Relaxed structures from a DFT study of gaseous Si(iPr)F2; name: difluoro(isopropyl)silicon

They can include metastable forms and fragments. An ion may have rearranged or come apart. Learned potentials proposed many of the starting structures.

The neutral form of Si(iPr)F2 (3 C, 2 F, 7 H and 1 Si atoms, doublet), relaxed in ωB97X-D3(BJ):
13
pbc="F F F"
Si 0.135 0.31 1.785
C -0.363 1.138 -0.866
C 0.269 -0.005 -0.065
C -0.302 -1.378 -0.436
H -0.211 0.983 -1.947
H 0.072 2.114 -0.601
H -1.45 1.194 -0.69
H 1.363 -0.008 -0.236
H -1.386 -1.423 -0.242
H -0.149 -1.584 -1.508
H 0.176 -2.189 0.135
F 0.893 1.686 2.117
F 0.952 -0.84 2.553

The cation of Si(iPr)F2 (3 C, 2 F, 7 H and 1 Si atoms, charge +1, singlet), relaxed in ωB97X-D3(BJ):
13
pbc="F F F"
Si 0.524 0.293 1.63
C -0.337 1.166 -0.862
C 0.357 -0.018 -0.159
C -0.294 -1.395 -0.408
H -0.3 0.988 -1.946
H 0.16 2.127 -0.661
H -1.394 1.245 -0.568
H 1.421 -0.061 -0.48
H -1.352 -1.4 -0.107
H -0.249 -1.602 -1.487
H 0.228 -2.211 0.113
F 0.457 1.696 2.27
F 0.78 -0.824 2.665

The anion of Si(iPr)F2 (3 C, 2 F, 7 H and 1 Si atoms, charge -1, singlet), relaxed in ωB97X-D3(BJ):
13
pbc="F F F"
Si 1.357 -1.315 0.229
C -1.082 -0.341 -0.925
C 0.137 0.16 -0.149
C -0.275 0.864 1.145
H -1.808 0.467 -1.152
H -1.623 -1.113 -0.345
H -0.784 -0.806 -1.88
H 0.706 0.868 -0.783
H -0.984 1.699 0.971
H -0.768 0.154 1.836
H 0.604 1.27 1.674
F 2.652 -0.36 0.745
F 1.869 -1.545 -1.365

The neutral form of Si(iPr)F (3 C, 1 F, 7 H and 1 Si atoms, singlet), relaxed in ωB97X-D3(BJ):
12
pbc="F F F"
Si -0.785 -0.331 1.834
C -0.774 1.095 -0.613
C 0.14 0.264 0.291
C 0.65 -0.999 -0.425
H -1.668 0.528 -0.896
H -0.265 1.383 -1.538
H -1.114 2.011 -0.12
H 1.004 0.862 0.606
H 1.365 -1.551 0.189
H -0.174 -1.679 -0.675
H 1.141 -0.739 -1.368
F 0.482 -0.843 2.714

The cation of Si(iPr)F (3 C, 1 F, 7 H and 1 Si atoms, charge +1, doublet), relaxed in ωB97X-D3(BJ):
12
pbc="F F F"
Si -1.696 -0.13 -1.064
C 0.065 -1.086 0.816
C 0.155 -0.309 -0.496
C 0.65 1.133 -0.39
H -0.352 -2.088 0.693
H 1.092 -1.207 1.178
H -0.495 -0.544 1.58
H 0.65 -0.871 -1.291
H 1.693 1.08 -0.06
H 0.641 1.66 -1.346
H 0.096 1.707 0.355
F -2.5 0.655 0.024

The anion of Si(iPr)F (3 C, 1 F, 7 H and 1 Si atoms, charge -1, doublet), relaxed in ωB97X-D3(BJ):
12
pbc="F F F"
Si -0.791 -0.175 1.957
C -0.784 1.072 -0.625
C 0.138 0.267 0.289
C 0.662 -0.975 -0.432
H -1.675 0.485 -0.881
H -0.295 1.356 -1.569
H -1.131 1.988 -0.134
H 0.999 0.896 0.561
H 1.322 -1.555 0.22
H -0.172 -1.629 -0.716
H 1.218 -0.724 -1.35
F 0.51 -1.007 2.68
